Relaxed surfaces of NiZnAs (P-42m)

Miller indices refer to the conventional cell with roughly a = 5.6 Å, c = 5.6 Å. A slab's termination, or an adsorbate's site, needn't be the most stable one. Unless it was free, the lattice is the bulk crystal's, which may come from another functional.

A (201) slab (20 As, 20 Ni and 20 Zn atoms), relaxed in r2SCAN with the first 23 atoms held:
60
Lattice="5.5713 0 0 0 12.6091 0 0 0 25.9476" pbc="T T F"
Ni 0 2.612 10.738
Ni 2.786 2.612 10.738
Ni 0 8.917 10.738
Zn 4.325 0.531 11.103
As 4.099 7.121 11.318
Zn 1.247 6.706 11.365
As 1.472 0.746 11.461
Ni 2.786 11.453 11.988
As 1.472 9.552 12.515
Zn 1.247 3.592 12.611
As 4.099 3.177 12.658
Zn 4.325 9.767 12.873
Ni 0 1.381 13.237
Ni 0 7.686 13.237
Ni 2.786 7.686 13.237
Zn 4.325 5.604 13.602
As 4.099 12.194 13.817
Zn 1.247 11.78 13.864
As 1.472 5.819 13.96
Ni 2.786 3.918 14.487
As 1.472 2.017 15.014
Zn 1.247 8.666 15.11
As 4.099 8.251 15.157
As 1.362 11.922 7.383
As 4.051 5.635 7.513
Zn 0.796 6.11 7.945
Zn 4.478 12.147 7.895
Ni 0.096 10.084 8.346
Zn 4.238 8.12 8.366
Ni 2.723 10.302 8.422
Zn 0.931 1.635 8.591
Ni 5.305 3.912 8.553
As 3.986 2.042 8.712
As 1.512 8.349 8.919
Ni 2.654 0.18 9.337
Ni 2.745 6.39 9.367
As 1.45 4.475 10.021
As 4.101 10.633 10.205
Zn 1.082 11.135 10.227
Zn 4.214 4.749 10.505
Zn 4.315 2.244 15.415
Ni 0.044 6.488 15.691
Ni 2.79 0.193 15.777
Ni 0.043 0.234 15.874
Zn 4.222 10.658 15.935
As 4.14 4.748 16.232
Zn 1.243 4.095 16.382
As 1.449 10.895 16.422
Ni 2.776 9.01 17.093
As 1.499 7.037 17.524
As 4.109 0.81 17.742
Zn 1.4 1.318 17.666
Ni 5.299 11.442 17.908
Ni 0.059 5.235 18.088
Ni 2.784 5.167 18.075
Zn 4.271 7.272 18.126
Zn 4.271 3.199 18.484
Zn 0.81 9.267 18.501
As 1.418 3.45 18.957
As 4.067 9.745 18.961

A (201) slab (40 As, 40 Ni and 40 Zn atoms), relaxed in r2SCAN with the first 42 atoms held:
120
Lattice="11.1427 0 0 0 12.6091 0 0 0 26.475" pbc="T T F"
Zn 4.325 0.531 11.103
Zn 9.896 0.531 11.103
As 4.099 7.121 11.318
As 9.67 7.121 11.318
Zn 1.247 6.706 11.365
Zn 6.818 6.706 11.365
As 1.472 0.746 11.461
As 7.044 0.746 11.461
Ni 2.786 11.453 11.988
Ni 8.357 11.453 11.988
As 1.472 9.552 12.515
As 7.044 9.552 12.515
Zn 1.247 3.592 12.611
Zn 6.818 3.592 12.611
As 4.099 3.177 12.658
As 9.67 3.177 12.658
Zn 4.325 9.767 12.873
Zn 9.896 9.767 12.873
Ni 0 1.381 13.237
Ni 5.571 1.381 13.237
Ni 0 7.686 13.237
Ni 2.786 7.686 13.237
Ni 5.571 7.686 13.237
Ni 8.357 7.686 13.237
Zn 4.325 5.604 13.602
Zn 9.896 5.604 13.602
As 4.099 12.194 13.817
As 9.67 12.194 13.817
Zn 1.247 11.78 13.864
Zn 6.818 11.78 13.864
As 1.472 5.819 13.96
As 7.044 5.819 13.96
Ni 2.786 3.918 14.487
Ni 8.357 3.918 14.487
As 1.472 2.017 15.014
As 7.044 2.017 15.014
Zn 1.247 8.666 15.11
Zn 6.818 8.666 15.11
As 4.099 8.251 15.157
As 9.67 8.251 15.157
Zn 4.325 2.232 15.372
Zn 9.896 2.232 15.372
As 7.025 11.85 7.426
As 1.332 11.913 7.444
As 9.679 5.592 7.495
As 4.003 5.715 7.481
Zn 4.517 12.057 7.86
Zn 0.861 6.047 7.95
Zn 6.332 6.151 7.962
Zn 9.903 12.188 8.04
Zn 9.863 8.05 8.274
Zn 4.232 8.143 8.445
Ni 5.753 10.048 8.424
Ni 0.031 10.102 8.36
Ni 8.433 10.182 8.368
Ni 2.671 10.313 8.51
Zn 0.992 1.683 8.603
Ni 10.874 3.863 8.571
Ni 5.211 4.037 8.567
As 4.193 1.977 8.711
As 9.554 1.963 8.696
Zn 6.956 1.328 8.771
As 1.483 8.342 8.946
As 7.152 8.3 8.951
Ni 2.716 0.199 9.275
Ni 8.353 6.323 9.342
Ni 2.767 6.371 9.422
As 1.463 4.444 10.022
As 6.998 4.489 10.046
Zn 6.871 11.28 10.066
As 4.183 10.588 10.205
Zn 1.066 11.18 10.222
As 9.689 10.626 10.263
Ni 5.706 2.507 10.5
Zn 9.804 4.741 10.523
Ni 2.759 2.52 10.634
Zn 4.209 4.691 10.604
Ni 8.364 2.572 10.726
Ni 11.092 2.587 10.734
Ni 5.643 8.84 10.779
Ni 0.041 8.877 10.789
Ni 2.793 0.191 15.749
Ni 5.521 0.175 15.741
Ni 0.071 6.532 15.696
Ni 5.612 6.495 15.686
Ni 8.33 0.243 15.841
Zn 9.781 10.681 15.871
Ni 0.135 0.255 15.975
Zn 4.232 10.631 15.952
As 4.118 4.746 16.212
Zn 6.637 4.191 16.253
As 9.754 4.783 16.27
Zn 1.3 4.091 16.409
As 1.427 10.882 16.429
As 7.035 10.927 16.453
Ni 2.782 9.049 17.133
Ni 8.338 9 17.053
Ni 8.287 2.563 17.2
As 7.055 7.029 17.528
As 1.581 7.072 17.524
Zn 1.384 1.434 17.704
As 3.983 0.8 17.779
As 9.764 0.785 17.764
Zn 6.563 1.08 17.871
Ni 10.782 11.335 17.908
Ni 5.303 11.509 17.904
Ni 8.243 5.058 17.965
Zn 9.803 7.229 18.03
Ni 2.862 5.19 18.107
Ni 0.181 5.324 18.051
Ni 5.603 5.269 18.115
Zn 4.291 7.321 18.201
Zn 4.332 3.184 18.435
Zn 0.76 9.221 18.513
Zn 6.432 9.324 18.524
Zn 10.088 3.315 18.615
As 1.453 3.522 19.049
As 6.904 3.458 19.031
As 9.574 9.657 18.994
As 4.108 9.78 18.98
